Relaxed point defects in NH5GaC5I3 (P-1)

Each is one defect in a periodic cell, named by the atoms that it adds and removes. Nearby atoms may have rearranged, and its site needn't be the most stable one. Unless it was free, the lattice is the bulk crystal's, which may come from another functional.

One H vacancy (C30Ga6H29I18N6, charge -1), relaxed in r2SCAN+rVV10:
89
Lattice="-1.5139 -6.2126 9.2788 8.9577 2.0798 9.3372 -11.0262 8.1922 0.0936" pbc="T T T"
H -5.271 3.264 1.394
C -4.406 3.015 2.001
I -6.83 5.858 1.966
C -4.01 1.706 2.195
N -3.744 4.045 2.563
C -2.897 1.457 2.99
H -2.552 0.44 3.142
C -2.669 3.81 3.337
C -2.22 2.523 3.569
I 0.448 -0.75 3.805
H -2.176 4.679 3.76
H -9.411 4.672 3.855
H -1.339 2.371 4.183
H -3.917 -0.359 5.162
H -7.832 7.888 5.168
I 1.357 2.818 5.495
I -5.804 2.764 5.56
H -7.004 5.574 5.592
C -3.069 -0.531 5.817
C -6.983 7.726 5.822
C -2.645 -1.826 6.05
C -6.537 6.439 6.052
H 4.344 1.611 6.199
H -2.721 1.542 6.286
C -2.403 0.516 6.444
C 4.69 0.594 6.352
N -1.619 -2.088 6.879
N -5.493 6.195 6.865
Ga -1.065 -3.965 7.35
C -1.34 0.239 7.295
Ga 2.209 4.338 7.327
C -5.251 8.53 7.275
I -9.564 4.263 7.41
Ga -4.955 4.327 7.374
I -2.417 4.352 7.45
C -0.978 -1.08 7.502
C -4.857 7.22 7.465
H -8.032 1.053 7.703
H 6.306 1.135 7.69
H -0.8 1.026 7.811
H -4.016 6.964 8.102
H -0.169 -1.356 8.173
I 2.406 0.159 9.049
I -4.735 0.03 9.096
I -1.404 8.244 9.181
I -2.173 -4.31 9.574
I -6.043 4.027 9.621
I 1.081 4.083 9.576
H -3.471 5.327 10.739
H -9.891 3.077 10.826
H -2.721 2.972 11.032
C 1.264 -2.987 11.059
H 4.393 2.983 11.059
I 5.981 -0.232 11.229
C 1.649 -4.331 11.288
Ga 1.367 -0.342 11.319
I -1.178 -0.178 11.309
Ga -5.814 -0.299 11.354
C -2.611 5.082 11.354
Ga -2.519 7.982 11.436
C -2.192 3.777 11.531
N 1.967 -2.095 11.823
N -1.975 6.113 11.943
C -8.36 3.51 12.253
C -1.082 3.534 12.33
H -8.071 2.468 12.377
H -0.711 2.521 12.456
C 2.964 -2.385 12.691
C -0.913 5.882 12.735
C 3.352 -3.691 12.87
C -0.44 4.601 12.946
I 2.264 1.361 13.099
H 3.426 -1.553 13.217
I -4.943 1.251 13.158
H 4.17 -3.928 13.541
H 0.431 4.452 13.576
H -2.19 1.687 14.431
H -1.329 -0.618 14.817
H 5.84 -0.601 14.914
I -4.052 4.809 14.924
C -1.335 1.531 15.079
C -0.874 0.245 15.291
H -1.051 3.607 15.576
C -0.696 2.59 15.71
N 0.173 0.003 16.1
C 0.398 2.335 16.529
C 0.805 1.027 16.705
I 3.222 -1.862 16.803
H 1.652 0.772 17.334

One interstitial N atom (C30Ga6H30I18N7, charge +1), loosely relaxed in r2SCAN+rVV10:
91
Lattice="-1.5139 -6.2126 9.2788 8.9577 2.0798 9.3372 -11.0262 8.1922 0.0936" pbc="T T T"
H -5.249 3.227 1.456
I -6.849 5.791 1.932
C -4.388 3.002 2.078
C -3.968 1.707 2.306
N -3.752 4.054 2.625
C -2.856 1.492 3.108
H -2.489 0.486 3.279
C -2.69 3.854 3.426
C -2.214 2.582 3.68
I 0.384 -0.738 3.786
H -9.468 4.698 3.821
H -2.233 4.741 3.853
H -1.348 2.458 4.319
H -4.004 -0.404 5.138
H -7.886 7.773 5.211
I 1.342 2.832 5.412
I -5.836 2.684 5.564
H -7.048 5.466 5.64
C -3.144 -0.549 5.782
C -7.012 7.623 5.836
C -2.674 -1.828 6.011
H 4.361 1.517 6.141
C -6.564 6.337 6.071
C 4.695 0.499 6.316
H -2.872 1.534 6.25
C -2.508 0.523 6.397
N -1.62 -2.056 6.816
N -5.49 6.104 6.847
Ga 2.266 4.408 7.121
C -1.412 0.281 7.215
C -5.216 8.446 7.205
Ga -1.079 -3.926 7.306
Ga -4.948 4.234 7.35
C -0.99 -1.022 7.406
I -2.404 4.294 7.435
C -4.826 7.134 7.405
H 6.38 1.056 7.569
I -9.587 4.327 7.562
H -7.97 1.076 7.717
H -0.897 1.09 7.721
H -0.14 -1.259 8.039
H -3.96 6.887 8.012
I -4.73 -0.031 9.103
I -1.435 8.285 9.136
I 2.862 1.33 9.235
I -2.253 -4.272 9.521
I 1.122 3.896 9.45
N 1.748 -0.171 9.613
I -6.022 3.95 9.614
H 0.355 -3.053 10.638
H -3.518 5.357 10.686
H -9.922 2.78 10.996
H -2.789 3.002 10.999
C 1.229 -3.303 11.231
I 5.923 -0.186 11.197
H 4.453 2.957 11.196
I -1.244 -0.331 11.273
C -2.663 5.112 11.309
C 1.645 -4.612 11.395
Ga -5.832 -0.312 11.353
Ga -2.558 8.013 11.4
Ga 1.276 -0.429 11.455
C -2.251 3.805 11.493
N 1.88 -2.278 11.816
N -2.027 6.142 11.898
C -8.266 3.332 12.278
C -1.146 3.557 12.3
H -7.908 2.316 12.414
H -0.791 2.541 12.447
C 2.964 -2.514 12.581
C -0.971 5.909 12.699
C 3.432 -3.797 12.78
C -0.503 4.626 12.915
H 3.444 -1.647 13.025
I -4.964 1.274 13.141
I 2.238 1.147 13.154
H -6.71 4.238 13.483
H 0.363 4.48 13.553
H -2.244 1.793 14.54
H 5.829 -0.622 14.889
H -1.41 -0.534 14.868
I -4.02 4.819 14.911
C -1.364 1.612 15.149
C -0.92 0.318 15.329
H -1.023 3.679 15.649
C -0.682 2.655 15.767
N 0.155 0.052 16.099
C 0.431 2.373 16.55
C 0.826 1.058 16.698
I 3.22 -1.919 16.819
H 1.694 0.785 17.291

One interstitial N atom (C30Ga6H30I18N7, charge -1), relaxed in r2SCAN+rVV10:
91
Lattice="-1.5139 -6.2126 9.2788 8.9577 2.0798 9.3372 -11.0262 8.1922 0.0936" pbc="T T T"
H -5.191 3.194 1.471
C -4.31 2.935 2.049
I -6.737 5.761 2.075
C -3.923 1.621 2.232
N -3.623 3.957 2.596
C -2.793 1.358 2.996
H -2.455 0.336 3.14
C -2.53 3.707 3.342
C -2.087 2.416 3.556
H -2.019 4.569 3.76
I 0.458 -0.973 3.928
H -9.431 4.439 3.882
H -1.188 2.25 4.141
H 3.265 0.015 4.801
H -4.055 -0.242 5.209
H -7.013 5.851 5.337
I -5.901 2.948 5.405
C -6.982 7.996 5.622
I 1.324 3.005 5.671
C -3.189 -0.41 5.839
C -6.572 6.696 5.855
C -2.757 -1.703 6.067
H 4.345 1.86 6.063
C 4.658 0.835 6.228
H -2.829 1.669 6.276
C -2.503 0.645 6.432
N -5.587 6.415 6.73
N -1.695 -1.958 6.854
C -1.406 0.376 7.241
Ga -5.035 4.543 7.185
C -5.357 8.733 7.229
Ga -1.111 -3.835 7.28
I -2.497 4.504 7.311
C -1.03 -0.94 7.433
I -9.605 4.456 7.396
C -4.988 7.414 7.406
Ga 2.146 4.465 7.527
H -0.846 1.168 7.728
H 6.169 1.317 7.704
H -7.928 1.2 7.848
H -0.176 -1.203 8.05
H -4.197 7.13 8.093
I -4.696 0.136 9.207
I 2.477 0.052 9.169
I -1.445 8.209 9.276
I -6.102 4.194 9.428
I -2.111 -4.281 9.537
I 1.068 4.073 9.777
H 0.538 -3.049 10.526
H -9.523 2.656 10.635
H -3.477 5.222 10.678
H -2.834 2.836 10.987
H 4.457 2.905 11.109
I 5.969 -0.363 11.322
I -1.132 -0.345 11.26
C -2.648 4.939 11.321
Ga 1.42 -0.476 11.428
C 1.043 -3.32 11.465
Ga -5.723 -0.38 11.458
C -9.29 3.285 11.505
C -2.289 3.618 11.505
Ga -2.53 7.837 11.53
H -7.272 2.562 11.653
N -1.993 5.942 11.937
N 1.85 -2.293 11.964
C -7.968 3.336 11.968
N 0.679 -4.389 12.219
C -1.219 3.329 12.344
H -0.902 2.301 12.487
C 3.518 -3.838 12.709
C 2.907 -2.595 12.744
C -0.957 5.669 12.748
C -0.543 4.369 12.969
I 2.228 1.159 13.239
H 3.356 -1.771 13.292
I -4.813 1.139 13.275
H -6.547 4.26 13.295
H 0.31 4.184 13.611
H -2.206 1.881 14.701
I -4.083 4.903 14.897
H 5.709 -0.482 14.959
H -1.408 -0.446 15.115
C -1.336 1.708 15.324
C -0.912 0.414 15.555
H -0.97 3.783 15.763
C -0.644 2.759 15.912
N 0.145 0.155 16.344
C 0.461 2.488 16.708
C 0.827 1.169 16.907
I 3.175 -1.734 16.95
H 1.682 0.899 17.517

One interstitial Ga atom (C30Ga7H30I18N6, charge -1), relaxed in r2SCAN+rVV10:
91
Lattice="-1.5139 -6.2126 9.2788 8.9577 2.0798 9.3372 -11.0262 8.1922 0.0936" pbc="T T T"
H -5.171 3.268 1.424
C -4.326 3.05 2.07
I -6.831 5.859 2.1
C -3.917 1.755 2.318
N -3.698 4.107 2.623
C -2.825 1.548 3.152
H -2.463 0.542 3.338
C -2.65 3.912 3.444
C -2.191 2.639 3.73
H -2.186 4.8 3.86
I 0.556 -0.865 4.056
H -9.378 4.545 4.071
H -1.341 2.519 4.391
H -3.939 -0.542 4.884
H -7.339 7.981 4.879
I 1.401 2.984 5.282
H -6.623 5.648 5.356
C -3.185 -0.702 5.647
I -5.82 2.766 5.633
C -6.574 7.795 5.624
C -2.75 -1.986 5.901
C -6.194 6.492 5.885
H 4.724 1.664 6.088
H -2.99 1.369 6.212
C 5.03 0.635 6.254
C -2.662 0.35 6.393
N -5.282 6.211 6.829
N -1.858 -2.24 6.881
Ga 2.227 4.311 7.249
Ga -1.228 -4.079 7.346
C -5.047 8.53 7.318
C -1.742 0.083 7.394
Ga -4.862 4.331 7.367
I -9.726 4.103 7.514
I -2.33 4.206 7.508
C -4.71 7.207 7.533
C -1.376 -1.23 7.629
I 1.863 -0.237 7.67
H 6.45 1.114 7.819
H -8.195 0.992 7.929
H -1.315 0.866 8.011
H -3.974 6.918 8.277
H -0.692 -1.49 8.427
I -4.917 0.041 9.038
I -1.338 8.203 9.345
Ga 3.263 1.166 9.533
I 1.234 3.659 9.517
I -2.262 -4.419 9.627
I -5.979 4.15 9.624
H 0.422 -2.607 10.547
H -3.344 5.339 10.768
H -9.95 3.194 10.867
H -2.626 2.962 10.994
C 1.281 -2.899 11.142
Ga 1.554 0.141 11.216
H 4.521 3.008 11.179
C 1.647 -4.228 11.281
I -1.156 -0.179 11.317
Ga -5.802 -0.265 11.365
I 6.079 -0.187 11.356
C -2.515 5.057 11.41
C -2.115 3.742 11.547
Ga -2.408 7.951 11.628
N 1.947 -1.903 11.75
N -1.897 6.055 12.072
H -7.935 2.629 12.249
C -8.271 3.657 12.153
C -1.045 3.452 12.387
C 3.006 -2.203 12.52
H -0.697 2.429 12.495
C 3.443 -3.505 12.691
C -0.869 5.78 12.896
H 3.493 -1.364 13.007
I -4.839 1.36 13.049
C -0.418 4.485 13.072
H 4.317 -3.7 13.302
I 2.17 1.316 13.618
H 0.422 4.293 13.73
H -2.265 1.672 14.532
H 5.856 -0.758 14.668
H -1.406 -0.635 14.891
I -4.11 4.665 14.916
C -1.436 1.504 15.211
C -0.98 0.216 15.411
H -1.157 3.569 15.738
C -0.815 2.55 15.877
N 0.037 -0.039 16.252
I 3.234 -1.769 16.706
C 0.246 2.282 16.731
C 0.646 0.971 16.9
H 1.478 0.706 17.544

One interstitial C atom (C31Ga6H30I18N6, charge -1, atomic moments summing to 0.7 μB), loosely relaxed in r2SCAN+rVV10:
91
Lattice="-1.5139 -6.2126 9.2788 8.9577 2.0798 9.3372 -11.0262 8.1922 0.0936" pbc="T T T"
H -5.175 3.443 1.288
C -4.33 3.207 1.928
C -3.918 1.904 2.128
I -6.907 5.84 2.122
N -3.723 4.245 2.534
C -2.84 1.668 2.972
H -2.488 0.654 3.135
C -2.688 4.019 3.362
C -2.218 2.74 3.598
I 0.534 -0.727 3.823
H -9.425 4.593 3.832
H -2.253 4.889 3.841
H -1.376 2.601 4.267
H -4.055 -0.376 5.087
I -5.915 2.666 5.372
H -7.819 7.759 5.352
I 1.446 2.764 5.536
H -6.962 5.437 5.646
C -3.194 -0.529 5.729
C -2.726 -1.812 5.943
C -6.94 7.579 5.961
C -6.482 6.284 6.127
H -2.915 1.553 6.213
C -2.558 0.537 6.353
H 4.404 1.45 6.398
C 4.754 0.428 6.501
N -1.674 -2.046 6.748
N -5.412 6.004 6.889
Ga -1.084 -3.91 7.223
C -1.462 0.29 7.172
I -2.248 4.298 7.299
C -1.049 -1.016 7.352
Ga -4.915 4.018 7.443
I -9.587 4.323 7.361
Ga 2.278 4.332 7.352
C -5.157 8.331 7.371
C -4.762 7.011 7.501
H -0.938 1.094 7.677
H 6.426 0.918 7.788
H -8.077 1.039 7.759
H -0.199 -1.264 7.982
H -3.893 6.735 8.091
I 2.331 0.102 9.018
I -4.929 0.454 9.137
I -1.383 8.303 9.163
I -2.144 -4.243 9.498
I 1.233 4.061 9.627
I -6.459 4.746 9.973
H 0.468 -3.078 10.62
H -3.522 5.472 10.641
C -7.706 3.157 10.824
H -2.882 3.079 10.851
H -9.873 2.776 11.03
H 4.52 3.177 10.96
C 1.401 -3.3 11.134
I -1.153 -0.43 11.249
C -9.133 3.557 11.207
Ga 1.41 -0.449 11.317
I 6.029 -0.008 11.268
C -2.679 5.167 11.253
Ga -5.909 -0.1 11.411
C -2.319 3.839 11.382
Ga -2.468 8.055 11.421
N 2.004 -2.273 11.731
N -2.008 6.149 11.886
C -1.225 3.518 12.178
H -0.9 2.485 12.27
C -7.978 3.281 12.287
C 3.014 -2.5 12.652
C -0.962 5.843 12.675
H -8.057 2.323 12.799
C -0.544 4.534 12.836
C 3.412 -3.753 12.978
I 2.228 1.188 13.081
H 3.373 -1.621 13.175
I -4.936 1.375 13.232
H 0.322 4.33 13.459
H 4.07 -3.883 13.831
H -2.122 1.64 14.369
H -1.258 -0.657 14.794
H 5.776 -0.599 14.814
I -4.07 4.817 14.866
C -1.286 1.494 15.045
C -0.824 0.211 15.277
H -1.033 3.574 15.542
C -0.678 2.56 15.694
N 0.196 -0.019 16.123
C 0.383 2.317 16.561
I 3.297 -1.825 16.748
C 0.792 1.012 16.754
H 1.613 0.766 17.419

N in place of one Ga atom (C30Ga5H30I18N7, charge -2), relaxed in r2SCAN+rVV10:
90
Lattice="-1.5139 -6.2126 9.2788 8.9577 2.0798 9.3372 -11.0262 8.1922 0.0936" pbc="T T T"
H -5.265 3.255 1.371
C -4.398 2.991 1.969
I -6.794 5.852 2.038
C -4.046 1.673 2.184
N -3.7 4.011 2.51
C -2.934 1.404 2.974
H -2.635 0.376 3.158
C -2.617 3.756 3.268
C -2.209 2.458 3.515
H -2.09 4.615 3.669
I 0.452 -0.889 3.846
H -9.303 4.531 3.808
H -1.327 2.288 4.122
H -4.002 -0.277 5.237
H 2.962 -0.337 5.341
I 1.271 2.826 5.466
I -5.747 2.757 5.642
H -7.04 5.592 5.698
C -3.104 -0.445 5.832
C -2.679 -1.741 6.044
C -7.181 7.724 6.049
C -6.627 6.468 6.187
H -2.715 1.626 6.276
C -2.39 0.599 6.416
H 4.012 1.603 6.512
C 4.433 0.609 6.609
N -1.597 -2.012 6.804
N -5.534 6.264 6.949
C -1.278 0.317 7.197
Ga 2.206 4.425 7.195
Ga -1.081 -3.884 7.275
C -0.909 -1.004 7.374
Ga -4.926 4.394 7.377
I -9.577 4.284 7.511
I -2.384 4.493 7.45
C -5.45 8.588 7.466
C -4.95 7.305 7.573
H -8.169 1.093 7.736
H -0.697 1.094 7.683
H 6.072 1.209 7.893
H -0.046 -1.27 7.977
H -4.065 7.082 8.161
I -4.827 0.036 9.031
I -1.432 8.271 9.224
I 2.045 0.286 9.429
I -2.239 -4.269 9.483
I 1.15 4.151 9.457
I -5.998 4.047 9.657
H 0.468 -3.07 10.629
H -3.4 5.169 10.74
I -1.126 -0.189 10.894
H -2.543 2.839 10.899
N 0.735 0.834 10.965
H -9.806 2.767 11.065
H 4.31 2.957 11.094
C 1.302 -3.295 11.29
I 5.982 -0.366 11.332
Ga -5.77 -0.328 11.333
C -2.507 4.936 11.312
C -2.03 3.644 11.415
C 1.716 -4.608 11.488
Ga -2.521 7.824 11.48
N 1.87 -2.244 11.885
N -1.892 5.973 11.92
H -0.421 2.416 12.191
C -0.872 3.405 12.152
C -8.248 3.354 12.446
H -7.887 2.346 12.622
C 2.892 -2.476 12.711
C -0.789 5.745 12.665
C -0.257 4.478 12.795
C 3.381 -3.752 12.976
H 3.326 -1.594 13.182
I -4.881 1.183 13.17
I 2.508 1.63 13.347
H 0.65 4.323 13.371
H 4.217 -3.889 13.656
H -2.061 1.789 14.149
H -1.173 -0.511 14.489
H 5.76 -0.51 14.949
C -1.27 1.618 14.87
I -4.014 4.847 14.876
C -0.794 0.335 15.053
H -1.08 3.673 15.48
C -0.718 2.658 15.605
N 0.176 0.076 15.947
C 0.313 2.389 16.496
C 0.733 1.083 16.644
I 3.225 -1.818 16.663
H 1.528 0.815 17.333

N in place of one C atom (C29Ga6H30I18N7, charge +1), relaxed in r2SCAN+rVV10:
90
Lattice="-1.5139 -6.2126 9.2788 8.9577 2.0798 9.3372 -11.0262 8.1922 0.0936" pbc="T T T"
H -5.252 3.357 1.32
I -6.84 5.986 1.91
C -4.418 3.101 1.967
C -4.025 1.79 2.159
N -3.789 4.125 2.576
C -2.946 1.534 2.998
H -2.6 0.515 3.144
C -2.755 3.881 3.401
C -2.306 2.593 3.629
I 0.515 -0.677 3.722
H -9.327 4.691 3.794
H -2.297 4.744 3.873
H -1.46 2.435 4.289
H -3.935 -0.37 5.145
H -7.91 7.802 5.316
I 1.317 2.779 5.49
I -5.825 2.721 5.591
H -7.046 5.5 5.705
C -3.069 -0.53 5.778
C -7.012 7.656 5.907
C -2.62 -1.818 6.001
C -6.554 6.37 6.128
H -2.759 1.548 6.248
H 4.341 1.551 6.251
C -2.408 0.531 6.386
C 4.696 0.532 6.386
N -1.562 -2.062 6.797
N -5.473 6.137 6.893
C -1.305 0.274 7.192
Ga -1.069 -3.934 7.323
Ga 2.248 4.333 7.294
C -5.205 8.478 7.257
C -0.909 -1.037 7.378
Ga -4.926 4.264 7.385
C -4.806 7.167 7.448
I -2.404 4.285 7.531
H 6.38 1.089 7.633
H -7.951 1.029 7.661
H -0.762 1.073 7.686
I -9.571 4.223 7.697
H -0.055 -1.294 7.996
H -3.935 6.919 8.047
I -4.681 0.04 9.098
I 2.541 -0.007 9.091
I -1.383 8.318 9.119
I -2.192 -4.228 9.578
I 1.193 3.975 9.553
I -6.028 3.982 9.667
H -3.424 5.368 10.706
H 0.209 -2.979 10.783
H -2.723 3.005 11.03
H 4.405 3.073 10.982
H 0.865 -5.184 11.189
I -1.163 -0.286 11.191
I 6.04 -0.175 11.218
C 1.134 -3.17 11.324
Ga -5.813 -0.218 11.335
Ga 1.35 -0.17 11.285
C -2.569 5.115 11.326
Ga -2.453 7.998 11.372
N 1.486 -4.443 11.537
C -2.175 3.804 11.519
N 1.879 -2.172 11.776
N -1.914 6.143 11.901
C -8.428 3.418 12.318
C -1.071 3.552 12.324
H -8.22 2.357 12.429
C 3.003 -2.451 12.468
H -0.726 2.534 12.478
C 3.394 -3.758 12.713
C -0.852 5.904 12.692
H 3.578 -1.598 12.82
C -0.404 4.616 12.92
I 2.304 1.177 13.183
I -4.98 1.337 13.16
H -6.724 4.213 13.357
H 0.465 4.462 13.551
H -2.199 1.698 14.476
H -1.383 -0.623 14.879
H 5.86 -0.602 14.888
I -3.99 4.812 14.915
C -1.328 1.53 15.101
C -0.891 0.237 15.322
H -0.984 3.607 15.555
C -0.649 2.585 15.701
N 0.174 -0.015 16.105
C 0.452 2.317 16.506
I 3.269 -1.867 16.567
C 0.838 1.003 16.689
H 1.694 0.741 17.303

H in place of one Ga atom (C30Ga5H31I18N6, charge -2), loosely relaxed in r2SCAN+rVV10:
90
Lattice="-1.5139 -6.2126 9.2788 8.9577 2.0798 9.3372 -11.0262 8.1922 0.0936" pbc="T T T"
H -5.274 3.299 1.432
C -4.39 3.056 2.012
I -6.819 5.865 2.079
C -4.014 1.748 2.246
N -3.686 4.089 2.523
C -2.881 1.503 3.016
H -2.564 0.484 3.21
C -2.579 3.864 3.258
C -2.155 2.575 3.525
H -2.042 4.737 3.615
H -9.337 4.602 3.833
I 0.462 -0.84 3.851
H -1.255 2.427 4.111
H -3.992 -0.327 5.186
H -7.893 7.887 5.249
I 1.31 2.715 5.573
H -6.983 5.592 5.642
I -5.759 2.745 5.672
C -3.118 -0.497 5.814
C -7.034 7.743 5.893
C -2.685 -1.79 6.029
C -6.541 6.47 6.103
H -2.757 1.567 6.299
H 4.239 1.632 6.276
C -2.433 0.54 6.442
C 4.614 0.625 6.423
N -1.636 -2.059 6.832
N -5.485 6.249 6.905
Ga -1.09 -3.929 7.287
C -1.357 0.26 7.272
Ga 2.234 4.347 7.263
C -5.312 8.586 7.334
Ga -4.917 4.365 7.392
C -0.986 -1.06 7.457
I -9.592 4.239 7.482
I -2.365 4.433 7.481
C -4.871 7.287 7.502
H -8.169 1.029 7.703
H 6.227 1.205 7.746
H -0.808 1.036 7.795
H -0.152 -1.328 8.099
H -4.016 7.049 8.128
I -4.91 0.116 9.012
I 2.227 0.075 9.202
I -1.374 8.243 9.229
I -2.216 -4.333 9.506
I 1.177 4.134 9.546
I -6.023 4.126 9.672
H 0.725 -0.008 10.19
H 0.35 -2.91 10.784
H -3.43 5.232 10.765
H -2.605 2.883 10.983
I -1.197 -0.16 11.092
H -9.868 2.921 11.05
H 4.34 3.019 11.187
Ga -5.782 -0.27 11.339
I 5.991 -0.263 11.293
C 1.226 -3.155 11.383
C -2.548 4.995 11.353
C 1.668 -4.472 11.487
C -2.091 3.697 11.485
Ga -2.504 7.892 11.469
N -1.92 6.031 11.945
N 1.812 -2.128 11.997
C -0.945 3.471 12.244
H -0.529 2.468 12.323
C -8.241 3.465 12.37
H -7.853 2.456 12.469
C -0.831 5.81 12.709
C 2.882 -2.384 12.75
C 3.404 -3.664 12.921
C -0.316 4.539 12.875
H 3.33 -1.519 13.238
I -4.92 1.278 13.158
I 2.431 1.637 13.268
H 4.284 -3.82 13.538
H 0.583 4.382 13.463
H -2.094 1.634 14.184
H -1.177 -0.643 14.561
H 5.786 -0.559 14.897
C -1.292 1.49 14.898
I -4.026 4.819 14.874
C -0.797 0.216 15.105
H -1.121 3.552 15.479
C -0.741 2.544 15.613
N 0.183 -0.016 15.992
C 0.309 2.308 16.488
I 3.248 -1.852 16.747
C 0.741 1.009 16.658
H 1.555 0.766 17.333

H in place of one Ga atom (C30Ga5H31I18N6, charge -1, atomic moments summing to 0.6 μB), relaxed in r2SCAN+rVV10:
90
Lattice="-1.5139 -6.2126 9.2788 8.9577 2.0798 9.3372 -11.0262 8.1922 0.0936" pbc="T T T"
H -5.196 3.308 1.349
C -4.339 3.059 1.966
I -6.799 5.913 2.035
C -3.94 1.75 2.153
N -3.693 4.087 2.55
C -2.84 1.499 2.965
H -2.495 0.48 3.116
C -2.629 3.85 3.338
C -2.176 2.563 3.563
I 0.484 -0.793 3.817
H -9.331 4.637 3.798
H -2.154 4.717 3.784
H -1.305 2.41 4.191
H -3.961 -0.376 5.106
H -7.871 7.882 5.257
I -5.779 2.769 5.553
H -6.996 5.574 5.624
I 1.294 2.667 5.695
C -3.106 -0.532 5.758
C -7.017 7.721 5.904
C -2.653 -1.818 5.985
C -6.542 6.438 6.098
H -2.806 1.548 6.236
H 4.281 1.601 6.315
C -2.463 0.529 6.386
C 4.643 0.587 6.449
N -1.61 -2.061 6.801
N -5.481 6.199 6.892
C -1.385 0.271 7.225
Ga -1.065 -3.935 7.281
Ga 2.237 4.354 7.325
C -0.985 -1.037 7.414
Ga -4.934 4.325 7.373
C -5.281 8.527 7.35
I -9.563 4.291 7.523
I -2.395 4.357 7.463
C -4.856 7.222 7.505
H -8.064 1.047 7.64
H -0.865 1.07 7.743
H 6.27 1.132 7.772
H -0.152 -1.294 8.063
H -4 6.969 8.122
I -4.827 0.067 9.043
I -1.361 8.274 9.169
I -2.236 -4.296 9.483
I -6.03 4.036 9.625
I 1.108 4.306 9.58
I 2.42 0.411 9.799
H 0.368 -0.031 10.63
H -3.436 5.311 10.728
H 0.222 -3.058 10.889
H -2.676 2.952 10.981
H 4.473 3.028 11.005
I -1.263 -0.194 11.138
H -9.843 2.84 11.085
I 6.024 -0.253 11.244
C -2.564 5.06 11.323
Ga -5.782 -0.261 11.354
Ga -2.481 7.955 11.422
C 1.66 -4.533 11.523
C 1.129 -3.249 11.458
C -2.14 3.754 11.478
N -1.917 6.087 11.907
N 1.67 -2.195 12.075
C -1.011 3.505 12.248
H -0.622 2.496 12.347
H -7.768 2.476 12.449
C -8.217 3.461 12.371
C -0.841 5.85 12.68
C 2.784 -2.397 12.782
C 3.388 -3.642 12.918
I 2.361 1.524 12.85
C -0.362 4.568 12.866
I -4.877 1.271 13.165
H 3.208 -1.515 13.262
H 4.293 -3.75 13.509
H 0.526 4.41 13.468
H -2.09 1.643 14.235
H -1.194 -0.649 14.628
H 5.844 -0.603 14.854
C -1.259 1.498 14.916
I -3.975 4.806 14.867
C -0.779 0.219 15.13
H -1.047 3.573 15.452
C -0.671 2.563 15.585
N 0.234 -0.008 15.983
C 0.4 2.325 16.439
C 0.822 1.023 16.619
I 3.252 -1.869 16.781
H 1.643 0.778 17.286

H in place of one I atom (C30Ga6H31I17N6, charge +2), loosely relaxed in r2SCAN+rVV10:
90
Lattice="-1.5139 -6.2126 9.2788 8.9577 2.0798 9.3372 -11.0262 8.1922 0.0936" pbc="T T T"
H -5.216 3.275 1.315
C -4.364 3.03 1.941
I -6.876 5.802 1.923
C -3.946 1.726 2.132
N -3.738 4.064 2.536
C -2.85 1.486 2.953
H -2.491 0.474 3.108
C -2.677 3.839 3.334
C -2.207 2.559 3.56
I 0.396 -0.72 3.811
H -9.415 4.708 3.832
H -2.22 4.713 3.789
H -1.346 2.414 4.204
H -4.018 -0.405 5.153
H -7.9 7.82 5.239
I -5.773 2.743 5.474
I 1.396 2.74 5.468
H -7.028 5.515 5.622
C -3.152 -0.555 5.789
C -7.041 7.665 5.884
C -2.676 -1.836 6.004
C -6.57 6.381 6.09
H -2.868 1.53 6.254
H 4.287 1.554 6.253
C -2.508 0.516 6.399
C 4.636 0.537 6.404
N -1.611 -2.062 6.798
N -5.509 6.144 6.886
Ga -1.003 -3.924 7.202
C -1.408 0.273 7.216
Ga 2.313 4.297 7.202
Ga -4.889 4.29 7.27
C -5.295 8.476 7.317
C -0.985 -1.031 7.399
I -2.365 4.399 7.413
I -9.516 4.33 7.469
C -4.881 7.169 7.494
H -7.978 1.002 7.673
H -0.885 1.08 7.718
H 6.268 1.085 7.72
H -0.132 -1.278 8.024
H -4.023 6.918 8.11
I -4.783 0.181 9.128
I -1.541 8.461 9.164
I -2.083 -4.383 9.498
I 1.164 3.805 9.507
I 2.487 0.68 9.555
I -5.91 3.771 9.555
H 0.425 -2.775 10.588
H -3.416 5.339 10.652
H -9.903 3.036 10.891
H -2.682 2.985 10.991
H 4.489 2.997 10.969
C 1.277 -3.061 11.195
I -1.168 -0.253 11.22
C 1.667 -4.381 11.328
I 5.931 -0.313 11.268
C -2.57 5.099 11.288
Ga -5.878 -0.293 11.417
C -2.159 3.795 11.49
Ga -2.569 7.99 11.463
N 1.919 -2.066 11.84
Ga 1.282 -0.179 11.764
N -1.95 6.136 11.885
C -8.269 3.515 12.233
H -7.938 2.487 12.349
C -1.073 3.562 12.327
H -0.725 2.546 12.488
C 2.976 -2.352 12.629
C -0.906 5.915 12.706
C 3.426 -3.647 12.79
C -0.439 4.635 12.943
H 1.81 0.586 12.999
H 3.447 -1.512 13.129
I -5.014 1.262 13.192
H 4.288 -3.837 13.422
H 0.41 4.498 13.604
H -2.22 1.623 14.499
H -1.354 -0.683 14.879
H 5.83 -0.628 14.881
I -3.991 4.795 14.869
C -1.343 1.468 15.119
C -0.879 0.184 15.328
H -1.032 3.549 15.586
C -0.677 2.531 15.723
N 0.198 -0.056 16.105
C 0.437 2.281 16.518
C 0.843 0.973 16.694
I 3.304 -1.864 16.775
H 1.706 0.719 17.302
